Relaxed structures from a DFT study of these cases:
- an O vacancy with added 2 H near the interface of amorphous Al2O3 on β-Ga2O3(-201)
- an O vacancy near the interface of amorphous Al2O3 on β-Ga2O3(-201)

They can include metastable forms and reference structures, such as a clean host or a free molecule. Learned potentials proposed many of the starting structures, and made any amorphous part.

A periodic cell (Al48Ga60H2O161, charge +2), relaxed in r2SCAN:
271
Lattice="10.5862 0 0 0.3246 10.5813 0 0 0 25.3893" pbc="T T T"
Al 0.453 9.938 0.04
Ga 5.96 8.687 0.145
Ga 3.673 6.657 0.232
Ga 7.816 0.15 0.428
Ga 9.874 2.253 0.367
Ga 1.682 4.238 0.454
O 3.37 4.857 0.828
O 5.44 6.944 0.794
O 7.598 9.081 1.046
O 0.979 2.673 1.094
O 0.395 5.52 1.081
O 4.757 9.957 1.108
O 9.581 0.472 1.187
O 3.875 1.917 1.244
O 6.196 4.024 1.165
O 8.382 6.139 1.167
O 6.643 1.44 1.265
O 2.6 7.694 1.286
O 10.479 8.493 1.313
O 1.84 10.431 1.319
O 8.799 3.39 1.404
Ga 6.448 5.881 2.024
Ga 4.331 3.761 2.091
Ga 2.07 1.599 2.236
Ga 1.03 7.184 2.244
Ga 8.683 8.021 2.19
Ga 3.205 9.275 2.166
Ga 5.061 0.791 2.421
Ga 7.26 2.897 2.484
Ga 9.372 4.946 2.479
Ga 10.834 10.108 2.636
O 4.931 5.305 3.137
O 2.756 3.206 3.173
O 7.114 7.354 3.162
O 3.308 0.38 3.298
O 5.496 2.521 3.337
O 9.887 6.711 3.263
O 7.659 4.633 3.36
O 2.059 6.031 3.437
O 4.274 8.189 3.426
O 1.481 8.826 3.41
O 0.622 1.071 3.497
O 9.253 9.44 3.466
O 6.442 10.255 3.518
O 8.313 1.765 3.604
O 10.506 3.927 3.578
Ga 3.773 6.493 3.951
Ga 5.978 8.53 4.007
Ga 9.998 2.259 4.146
Ga 1.647 4.355 4.065
Ga 7.785 0.097 4.15
Ga 3.183 0.509 5.147
Ga 9.743 6.873 5.126
Ga 5.367 2.638 5.188
Ga 7.548 4.757 5.202
Ga 1.372 8.94 5.244
O 4.876 0.955 5.731
O 9.247 5.205 5.743
O 7.057 3.078 5.767
O 0.83 7.274 5.762
O 3.049 9.43 5.77
O 4.21 3.83 5.94
O 1.475 4.48 5.938
O 6.399 5.949 5.946
O 3.651 6.599 5.868
O 5.852 8.701 5.898
O 7.678 0.249 5.997
O 2.051 1.697 5.968
O 9.854 2.375 6
O 8.6 8.043 5.953
O 10.783 10.148 5.989
Ga 4.837 5.373 6.923
Ga 7.041 7.478 6.94
Ga 4.088 8.334 6.929
Ga 0.49 1.117 6.968
Ga 8.096 2.011 7.006
Ga 2.666 3.24 6.952
Ga 10.275 4.133 6.974
Ga 1.885 6.22 6.954
Ga 9.221 9.575 6.974
Ga 6.246 10.466 6.958
O 9.302 0.755 8.014
O 6.539 1.423 8.011
O 0.903 2.881 7.978
O 8.725 3.554 8.024
O 3.086 5.008 7.985
O 0.337 5.641 8.03
O 5.267 7.108 7.968
O 2.521 7.759 7.975
O 7.452 9.216 7.988
O 4.714 9.866 7.985
O 1.51 0.062 8.241
O 3.693 2.19 8.216
O 5.862 4.321 8.215
O 8.058 6.427 8.23
O 10.241 8.524 8.247
Ga 3.228 0.488 8.717
Ga 5.388 2.633 8.751
Ga 7.556 4.75 8.763
Ga 9.758 6.841 8.78
Ga 1.367 8.944 8.756
Ga 0.769 3.014 9.807
Ga 2.949 5.132 9.836
Ga 5.154 7.228 9.815
Ga 7.335 9.343 9.831
Ga 9.182 0.868 9.856
O 2.449 3.457 10.426
O 4.63 5.58 10.449
O 6.83 7.682 10.443
O 0.274 1.352 10.453
O 9.005 9.782 10.481
O 3.118 0.603 10.592
O 8.031 2.082 10.631
O 5.279 2.757 10.629
O 10.213 4.194 10.641
O 7.444 4.883 10.648
O 3.997 8.401 10.625
O 1.23 9.061 10.636
O 6.186 10.553 10.606
O 1.804 6.313 10.686
O 9.621 6.984 10.677
Ga 1.348 0.212 11.576
Ga 6.466 1.513 11.614
Ga 3.544 2.368 11.597
Ga 8.631 3.64 11.606
Ga 2.44 7.849 11.644
Ga 4.634 9.961 11.577
Ga 5.67 4.509 11.673
Ga 0.222 5.751 11.661
Ga 7.856 6.6 11.664
Ga 10.054 8.703 11.701
O 2.015 1.724 12.606
O 2.864 9.569 12.644
O 4.729 1.157 12.691
O 6.906 3.289 12.704
O 4.106 3.919 12.653
O 9.112 5.355 12.744
O 6.298 6.048 12.704
O 10.696 10.261 12.66
O 0.628 7.517 12.817
O 8.461 8.1 12.792
O 5.655 8.926 12.836
O 7.504 0.462 12.852
O 9.648 2.596 12.884
O 1.25 4.67 12.858
O 3.418 6.843 12.994
Ga 0.813 2.937 13.121
Ga 9.203 0.885 13.346
Ga 2.948 5.124 13.395
Ga 5.135 7.277 13.416
Ga 7.321 9.396 13.42
H 8.029 7.159 14.279
Al 2.806 9.685 14.399
Al 4.676 1.205 14.485
Al 6.881 3.414 14.495
Al 9.181 5.197 14.556
Al 0.496 7.627 14.631
O 4.444 10.148 14.923
O 6.295 1.785 14.966
O 1.336 0.246 15.113
O 0.966 2.92 15.07
H 1.587 3.713 15.079
O 7.998 6.565 15.068
O 9.17 1.043 15.199
O 5.592 4.529 15.182
O 2.73 4.898 15.213
O 10.728 5.946 15.163
O 2.119 8.239 15.18
O 5.378 7.4 15.284
O 7.279 9.537 15.284
O 3.572 2.289 15.402
O 9.961 8.808 15.457
Al 6.392 6.035 15.818
Al 1.964 1.641 16.021
Al 4.058 3.897 16.13
Al 10.648 10.402 16.07
Al 7.235 0.758 16.157
Al 5.565 9.089 16.167
Al 9.635 2.686 16.291
Al 1.347 5.274 16.542
Al 8.491 8.599 16.67
O 7.94 2.421 16.933
O 5.606 0.196 17.034
Al 2.336 8.373 16.987
O 0.184 1.435 17.066
O 10.523 4.136 17.158
O 7.006 5.33 17.28
O 3.96 9.068 17.253
O 8.649 10.347 17.313
O 1.482 6.859 17.37
O 6.776 8.188 17.381
O 1.046 9.542 17.441
O 2.686 4.285 17.453
O 2.617 1.041 17.586
O 5.122 3.603 17.678
O 9.304 7.287 17.712
Al 4.101 0.147 17.955
Al 6.979 3.471 18.075
Al 1.062 0.486 18.332
Al 8.206 6.02 18.351
Al 3.837 4.179 18.762
Al 0.341 7.462 18.753
Al 7.765 0.542 18.939
Al 10.218 4.125 18.926
O 8.465 4.308 18.928
O 6.644 1.953 19.127
Al 6.593 8.294 19.172
O 10.699 5.768 19.546
O 2.082 7.932 19.627
O 4.396 0.472 19.683
O 4.187 5.622 19.679
O 7.462 6.82 19.728
O 4.891 8.388 19.728
O 0.476 2.885 19.835
O 7.535 9.639 19.769
O 9.166 0.72 19.906
O 10.288 8.621 19.943
O 1.174 0.189 19.985
O 3.49 2.963 19.988
Al 3.589 7.218 20.162
Al 5.228 2.103 20.283
Al 1.945 3.084 20.826
Al 4.411 9.759 20.838
Al 1.225 9.125 20.897
Al 9.06 9.608 20.938
Al 10.536 1.291 20.951
O 5.818 3.749 20.95
Al 0.322 5.829 21.318
Al 5.029 5.326 21.36
Al 7.981 6.507 21.415
O 1.666 4.675 21.665
O 9.237 5.243 21.82
O 4.082 6.884 21.83
O 2.911 9.439 21.787
O 10.602 10.25 21.945
O 5.415 1.495 21.968
O 1.568 1.843 21.961
O 0.9 7.341 22
O 8.642 8.041 21.951
O 6.402 6.261 22.087
O 5.553 9.335 22.099
O 9.499 2.224 22.246
O 8.148 10.58 22.322
Al 6.165 0.09 22.768
Al 5.609 3.149 22.775
O 4.283 4.409 22.755
Al 8.891 3.747 22.912
Al 5.481 7.663 22.858
Al 2.646 4.765 23.183
Al 9.251 0.669 23.252
O 7.192 3.717 23.492
Al 3.099 9.42 23.589
Al 1.733 1.729 23.695
Al 0.978 7.376 23.744
Al 8.621 8.283 23.713
O 6.912 7.967 24.013
O 3.055 0.545 24.107
O 2.054 3.416 24.157
O 2.195 6.143 24.215
O 9.867 7.039 24.245
O 4.267 8.175 24.207
O 1.516 8.96 24.268
O 0.232 1.033 24.368
O 5.273 2.427 24.41
O 9.757 4.159 24.409
O 9.402 9.733 24.412
O 6.204 10.509 24.516
O 8.257 1.677 24.68
Al 4.49 0.983 25.156
Al 6.821 2.892 25.159
Al 9.581 5.659 25.308

A periodic cell (Al48Ga60H2O161, charge +4), relaxed in HSE06:
271
Lattice="10.5862 0 0 0.3246 10.5813 0 0 0 25.3893" pbc="T T T"
Al 0.475 9.946 0.042
Ga 5.975 8.699 0.126
Ga 3.682 6.657 0.235
Ga 7.837 0.162 0.433
Ga 9.888 2.252 0.385
Ga 1.694 4.237 0.452
O 3.382 4.857 0.807
O 5.452 6.954 0.761
O 7.62 9.083 1.014
O 1.001 2.668 1.077
O 6.213 4.023 1.147
O 0.419 5.526 1.072
O 4.771 9.96 1.092
O 9.598 0.476 1.18
O 6.654 1.448 1.242
O 3.897 1.917 1.23
O 8.408 6.147 1.163
O 2.613 7.695 1.286
O 10.492 8.498 1.315
O 1.852 10.429 1.321
O 8.823 3.393 1.411
Ga 6.453 5.892 2.002
Ga 4.342 3.762 2.079
Ga 2.078 1.599 2.237
Ga 1.041 7.186 2.244
Ga 8.692 8.027 2.184
Ga 3.221 9.277 2.152
Ga 5.071 0.794 2.404
Ga 7.272 2.903 2.467
Ga 9.378 4.947 2.477
Ga 10.844 10.102 2.636
O 4.937 5.314 3.107
O 7.116 7.363 3.137
O 2.763 3.21 3.154
O 3.321 0.379 3.291
O 5.51 2.518 3.328
O 9.896 6.707 3.267
O 7.669 4.63 3.358
O 2.066 6.03 3.444
O 4.279 8.19 3.427
O 1.481 8.821 3.414
O 0.624 1.072 3.489
O 9.254 9.448 3.457
O 6.449 10.259 3.511
O 8.315 1.769 3.606
O 10.511 3.927 3.586
Ga 3.782 6.491 3.938
Ga 5.985 8.534 3.994
Ga 7.789 0.102 4.147
Ga 10.002 2.256 4.144
Ga 1.654 4.35 4.058
Ga 3.208 0.473 5.141
Ga 9.766 6.84 5.126
Ga 5.39 2.607 5.178
Ga 7.573 4.722 5.197
Ga 1.385 8.913 5.243
O 4.893 0.931 5.736
O 7.069 3.052 5.778
O 9.261 5.18 5.76
O 0.842 7.253 5.781
O 3.058 9.403 5.778
O 1.494 4.444 5.943
O 3.668 6.571 5.869
O 5.871 8.676 5.896
O 7.691 0.225 6.005
O 2.084 1.646 5.995
O 9.872 2.339 6.008
O 4.233 3.786 5.955
O 6.428 5.905 5.969
O 8.632 7.999 5.99
O 10.807 10.113 6.021
Ga 2.69 3.198 6.947
Ga 4.853 5.335 6.906
Ga 1.904 6.187 6.947
Ga 7.053 7.448 6.928
Ga 4.1 8.309 6.924
Ga 0.512 1.084 6.968
Ga 8.106 1.979 7.012
Ga 10.293 4.095 6.976
Ga 9.231 9.555 6.972
Ga 6.253 10.446 6.963
O 9.301 0.724 8.046
O 6.549 1.399 8.036
O 0.92 2.834 7.981
O 8.734 3.518 8.025
O 3.099 4.977 7.982
O 0.351 5.611 8.04
O 5.279 7.081 7.957
O 2.533 7.727 7.997
O 7.458 9.192 7.998
O 4.72 9.846 7.992
O 5.852 4.293 8.247
O 1.516 0.034 8.29
O 3.7 2.167 8.268
O 8.048 6.399 8.274
O 10.242 8.522 8.282
Ga 3.238 0.459 8.741
Ga 7.559 4.701 8.748
Ga 9.762 6.825 8.733
Ga 5.4 2.602 8.785
Ga 1.373 8.913 8.761
Ga 0.801 2.892 9.803
Ga 2.987 5.076 9.815
Ga 5.18 7.181 9.783
Ga 7.342 9.318 9.826
Ga 9.189 0.795 9.881
O 2.442 3.435 10.444
O 6.836 7.656 10.448
O 0.279 1.266 10.487
O 4.631 5.569 10.479
O 8.999 9.714 10.545
O 3.11 0.588 10.643
O 10.187 4.038 10.607
O 4.071 8.412 10.597
O 6.206 10.516 10.64
O 5.312 2.725 10.694
O 7.422 4.776 10.658
O 1.847 6.265 10.722
O 9.688 6.939 10.666
O 1.249 8.962 10.699
O 8.068 1.975 10.768
Ga 0.245 5.559 11.458
Ga 2.576 7.835 11.537
Ga 3.511 2.36 11.637
Ga 7.807 6.492 11.553
Ga 4.655 9.963 11.602
Ga 1.356 0.215 11.66
Ga 6.47 1.442 11.672
Ga 8.627 3.561 11.684
Ga 5.665 4.451 11.72
Ga 10.108 8.645 11.705
O 9.105 5.325 12.597
O 4.715 1.132 12.712
O 1.963 1.774 12.67
O 4.08 3.916 12.667
O 6.278 6.008 12.704
O 2.854 9.551 12.687
O 10.689 10.224 12.678
O 7.488 0.341 12.933
O 6.961 3.246 12.874
O 1.205 4.692 12.869
O 8.449 7.886 12.871
O 5.657 8.89 12.859
O 3.382 6.875 12.975
O 9.615 2.61 13.058
O 0.291 7.502 13.171
Ga 9.191 0.848 13.335
Ga 0.798 2.987 13.358
Ga 2.909 5.141 13.36
Ga 5.118 7.241 13.407
Ga 7.34 9.242 13.445
Al 9.423 6.491 13.84
Al 2.796 9.709 14.45
Al 4.598 1.167 14.484
Al 6.843 3.234 14.659
Al 0.648 7.729 14.948
O 6.218 1.635 15.038
O 4.429 10.122 14.958
O 1.312 0.285 15.149
O 9.127 0.966 15.217
O 0.744 2.923 15.228
O 5.648 4.463 15.176
O 2.886 5.088 15.191
O 10.684 6.06 15.201
O 8.092 6.345 15.15
O 3.528 2.327 15.335
O 5.4 7.357 15.283
O 2.232 8.307 15.345
O 7.279 9.392 15.317
O 9.952 8.822 15.609
Al 6.388 5.983 15.764
H 8.686 6.235 15.91
Al 1.932 1.748 15.989
Al 7.057 0.467 16.084
Al 9.738 2.55 16.055
Al 4.033 3.929 16.061
Al 10.665 10.423 16.122
O 8.02 3.202 16.15
Al 5.49 8.997 16.233
Al 1.482 5.284 16.376
H 9.88 4.948 16.841
Al 8.461 8.64 16.769
O 5.546 0.115 17.027
O 10.615 1.448 17.17
O 10.52 4.307 17.175
Al 2.344 8.389 17.229
O 1.415 6.857 17.314
O 3.964 9.07 17.334
O 8.55 10.435 17.329
O 2.651 4.253 17.381
O 6.85 5.455 17.35
O 6.779 8.213 17.461
O 1.037 9.595 17.486
O 2.566 1.093 17.554
O 5.085 3.634 17.597
O 9.245 7.225 17.696
Al 4.049 0.177 17.942
Al 6.948 3.625 17.863
Al 1.027 0.553 18.358
Al 8.07 6.089 18.422
Al 3.81 4.217 18.703
O 6.745 2.044 18.849
O 8.455 4.35 18.782
Al 0.324 7.43 18.761
Al 7.785 0.577 18.969
Al 10.188 4.176 19.009
Al 6.574 8.361 19.242
O 2.124 7.976 19.46
O 4.438 0.533 19.64
O 4.164 5.66 19.622
O 10.685 5.794 19.584
O 4.879 8.45 19.74
O 0.493 2.92 19.805
O 7.435 6.885 19.808
O 7.55 9.693 19.797
O 9.195 0.75 19.905
O 3.491 3.002 19.933
O 10.302 8.632 19.916
O 1.2 0.22 19.993
Al 3.597 7.26 20.146
Al 5.267 2.171 20.197
Al 1.964 3.117 20.815
Al 4.424 9.832 20.834
O 5.847 3.782 20.858
Al 1.23 9.163 20.884
Al 10.556 1.305 20.981
Al 9.081 9.624 20.967
Al 5.027 5.34 21.319
Al 0.322 5.852 21.358
Al 7.978 6.529 21.487
O 1.664 4.695 21.659
O 2.923 9.445 21.748
O 9.234 5.247 21.811
O 4.091 6.892 21.792
O 5.494 1.522 21.871
O 1.577 1.875 21.946
O 10.621 10.255 21.932
O 0.945 7.377 21.963
O 8.679 8.056 21.964
O 6.387 6.26 22.105
O 5.564 9.372 22.079
O 9.516 2.236 22.243
O 7.851 0.014 22.325
Al 5.628 3.153 22.732
O 4.277 4.38 22.671
Al 6.188 0.118 22.755
Al 5.481 7.69 22.847
Al 8.9 3.746 22.929
Al 2.664 4.773 23.171
Al 9.265 0.689 23.273
O 7.195 3.712 23.46
Al 3.115 9.438 23.57
Al 1.742 1.75 23.689
Al 1.012 7.4 23.726
Al 8.643 8.307 23.731
O 6.927 7.991 23.983
O 3.068 0.563 24.073
O 2.062 3.435 24.144
O 2.23 6.165 24.18
O 9.9 7.051 24.222
O 4.278 8.197 24.174
O 1.537 8.981 24.251
O 0.247 1.046 24.358
O 5.282 2.42 24.358
O 9.759 4.188 24.403
O 9.43 9.75 24.41
O 6.208 10.523 24.493
O 8.276 1.692 24.674
Al 4.501 0.988 25.139
Al 6.817 2.888 25.138
Al 9.609 5.681 25.308

A periodic cell (Al48Ga60H2O161, charge +2), relaxed in HSE06:
271
Lattice="10.5862 0 0 0.3246 10.5813 0 0 0 25.3893" pbc="T T T"
Al 0.461 9.932 0.038
Ga 5.966 8.682 0.134
Ga 3.676 6.646 0.236
Ga 7.834 0.146 0.436
Ga 9.875 2.248 0.361
Ga 1.684 4.225 0.452
O 3.374 4.844 0.812
O 5.445 6.94 0.777
O 7.611 9.072 1.02
O 0.983 2.659 1.08
O 0.396 5.505 1.07
O 4.759 9.951 1.101
O 9.592 0.468 1.176
O 3.882 1.904 1.239
O 6.203 4.011 1.154
O 8.387 6.128 1.169
O 6.652 1.435 1.252
O 2.607 7.687 1.286
O 10.486 8.492 1.313
O 1.844 10.423 1.316
O 8.813 3.388 1.405
Ga 6.455 5.884 2.013
Ga 4.34 3.758 2.081
Ga 2.075 1.597 2.232
Ga 1.036 7.187 2.246
Ga 8.69 8.024 2.186
Ga 3.21 9.273 2.162
Ga 5.062 0.795 2.414
Ga 7.269 2.903 2.473
Ga 9.377 4.946 2.48
Ga 10.844 10.107 2.63
O 4.934 5.312 3.111
O 7.115 7.365 3.142
O 2.758 3.212 3.15
O 3.314 0.383 3.295
O 5.506 2.523 3.327
O 9.895 6.715 3.258
O 7.665 4.636 3.355
O 2.071 6.03 3.427
O 4.284 8.188 3.415
O 1.486 8.829 3.406
O 9.253 9.454 3.444
O 0.623 1.076 3.481
O 6.453 10.258 3.501
O 8.322 1.771 3.594
O 10.519 3.929 3.57
Ga 3.782 6.495 3.942
Ga 5.984 8.539 3.999
Ga 7.79 0.107 4.142
Ga 10.007 2.264 4.139
Ga 1.657 4.357 4.059
Ga 3.202 0.515 5.147
Ga 9.765 6.876 5.125
Ga 5.387 2.645 5.181
Ga 7.569 4.765 5.198
Ga 1.392 8.947 5.241
O 4.898 0.962 5.714
O 9.268 5.208 5.729
O 0.854 7.279 5.745
O 7.077 3.085 5.751
O 3.07 9.434 5.755
O 4.234 3.832 5.939
O 1.501 4.481 5.929
O 6.423 5.956 5.947
O 3.671 6.603 5.856
O 8.624 8.05 5.947
O 5.87 8.71 5.887
O 7.697 0.259 5.985
O 2.076 1.703 5.97
O 9.882 2.386 5.991
O 10.81 10.158 5.984
Ga 4.856 5.383 6.913
Ga 1.908 6.231 6.943
Ga 7.06 7.494 6.931
Ga 4.105 8.352 6.927
Ga 0.514 1.129 6.966
Ga 8.116 2.025 6.995
Ga 2.687 3.247 6.952
Ga 10.301 4.139 6.972
Ga 9.243 9.588 6.96
Ga 6.261 10.484 6.954
O 9.328 0.776 7.99
O 6.556 1.444 7.996
O 0.928 2.898 7.988
O 8.74 3.571 8.003
O 3.111 5.025 7.974
O 0.358 5.657 8.002
O 5.28 7.131 7.957
O 2.535 7.777 7.959
O 7.467 9.238 7.971
O 4.723 9.895 7.976
O 1.538 0.073 8.237
O 3.717 2.2 8.217
O 5.882 4.33 8.203
O 8.083 6.441 8.213
O 10.271 8.538 8.225
Ga 3.243 0.509 8.744
Ga 7.574 4.768 8.746
Ga 5.408 2.647 8.754
Ga 9.784 6.855 8.757
Ga 1.387 8.962 8.757
Ga 9.228 0.888 9.829
Ga 0.822 3.03 9.831
Ga 3.007 5.149 9.823
Ga 5.172 7.268 9.803
Ga 7.364 9.378 9.814
O 0.31 1.367 10.435
O 2.499 3.49 10.425
O 4.68 5.611 10.429
O 6.854 7.712 10.399
O 9.042 9.811 10.425
O 3.126 0.65 10.623
O 8.077 2.081 10.627
O 5.314 2.77 10.629
O 7.487 4.882 10.624
O 9.694 6.985 10.638
O 4.027 8.454 10.613
O 1.263 9.082 10.636
O 6.212 10.568 10.615
O 10.272 4.216 10.657
O 1.88 6.327 10.695
Ga 1.362 0.295 11.628
Ga 6.499 1.526 11.603
Ga 3.541 2.41 11.641
Ga 8.689 3.621 11.582
Ga 5.731 4.53 11.64
Ga 0.314 5.765 11.648
Ga 7.881 6.659 11.62
Ga 2.489 7.893 11.634
Ga 10.096 8.731 11.643
Ga 4.657 9.996 11.597
O 4.173 3.954 12.643
O 9.107 5.397 12.611
O 10.716 10.283 12.647
O 4.734 1.176 12.694
O 1.978 1.843 12.659
O 6.947 3.288 12.682
O 6.356 6.066 12.677
O 8.53 8.165 12.65
O 2.875 9.628 12.658
O 0.671 7.522 12.798
O 5.685 8.937 12.84
O 7.529 0.476 12.856
O 9.683 2.636 12.915
O 1.299 4.738 12.954
O 3.486 6.893 12.959
Ga 9.236 0.917 13.334
Ga 0.815 3.039 13.425
Ga 3.029 5.17 13.369
Ga 5.205 7.276 13.436
Ga 7.379 9.369 13.363
H 8.983 5.51 13.558
Al 6.877 3.344 14.445
Al 2.797 9.754 14.411
Al 4.668 1.202 14.478
Al 0.564 7.68 14.571
O 4.451 10.156 14.934
O 6.287 1.753 14.976
H 8.422 3.766 14.984
O 1.317 0.262 15.174
O 9.124 0.986 15.203
O 5.777 4.515 15.209
O 3.151 5.136 15.211
O 2.163 8.272 15.169
O 7.281 9.498 15.237
O 3.561 2.329 15.349
O 0.718 2.911 15.278
O 5.476 7.369 15.293
O 0.425 6.054 15.355
O 8.203 6.631 15.477
O 9.998 8.747 15.465
Al 6.549 6.046 15.882
Al 1.906 1.737 16.005
Al 7.279 0.704 16.127
Al 4.202 3.881 16.07
Al 9.662 2.573 16.244
Al 5.572 9.069 16.152
Al 10.56 10.36 16.186
Al 9.552 5.795 16.292
Al 1.845 5.442 16.375
Al 8.384 8.453 16.398
O 5.654 0.147 17.037
O 7.962 2.299 17.004
Al 2.375 8.431 16.96
O 10.041 4.243 17.125
O 0.098 1.383 17.183
O 3.993 9.084 17.249
O 8.699 10.212 17.244
O 2.696 4.232 17.387
O 7.053 5.217 17.371
O 6.802 8.116 17.382
O 1.703 6.862 17.452
O 1.071 9.515 17.469
O 2.617 1.069 17.554
O 5.127 3.556 17.665
O 9.406 6.906 17.72
Al 4.115 0.171 17.919
Al 6.981 3.369 18.11
Al 1.095 0.47 18.336
Al 8.113 5.897 18.568
Al 3.831 4.133 18.733
Al 0.489 7.356 18.849
Al 7.791 0.496 18.872
Al 10.128 4.076 18.962
O 6.623 1.879 19.141
O 8.38 4.222 19.15
Al 6.589 8.303 19.157
O 10.751 5.67 19.585
O 4.371 0.441 19.664
O 4.186 5.572 19.664
O 2.089 7.875 19.72
O 4.886 8.359 19.711
O 7.546 9.624 19.743
O 0.471 2.85 19.793
O 7.442 6.857 19.81
O 9.162 0.665 19.891
O 10.292 8.542 19.924
O 1.177 0.148 19.986
O 3.465 2.934 19.96
Al 3.618 7.171 20.164
Al 5.214 2.054 20.287
Al 1.927 3.061 20.81
Al 4.398 9.729 20.825
Al 10.528 1.246 20.937
O 5.792 3.699 20.95
Al 1.219 9.094 20.915
Al 9.059 9.584 20.917
Al 5.026 5.278 21.369
Al 0.32 5.779 21.361
Al 7.977 6.503 21.496
O 1.662 4.631 21.681
O 9.227 5.226 21.848
O 4.099 6.842 21.822
O 2.912 9.416 21.793
O 1.549 1.822 21.945
O 10.595 10.212 21.929
O 5.394 1.45 21.967
O 0.881 7.298 22.025
O 8.654 8.035 21.969
O 6.396 6.21 22.124
O 5.555 9.298 22.073
O 9.493 2.194 22.23
O 8.145 10.554 22.32
Al 6.16 0.049 22.759
Al 5.595 3.104 22.772
O 4.275 4.369 22.756
Al 8.875 3.705 22.917
Al 5.476 7.639 22.856
Al 9.246 0.646 23.246
Al 2.644 4.734 23.19
O 7.178 3.672 23.482
Al 3.096 9.4 23.589
Al 1.725 1.709 23.68
Al 8.626 8.284 23.728
Al 0.972 7.352 23.764
O 6.913 7.959 23.998
O 3.043 0.526 24.1
O 2.046 3.391 24.156
O 2.196 6.118 24.213
O 4.263 8.154 24.192
O 9.857 7.024 24.259
O 1.515 8.939 24.269
O 0.229 1.016 24.354
O 5.264 2.395 24.406
O 9.74 4.138 24.405
O 9.412 9.726 24.412
O 6.183 10.483 24.5
O 8.261 1.662 24.675
Al 4.48 0.955 25.152
Al 6.807 2.858 25.156
Al 9.575 5.635 25.311
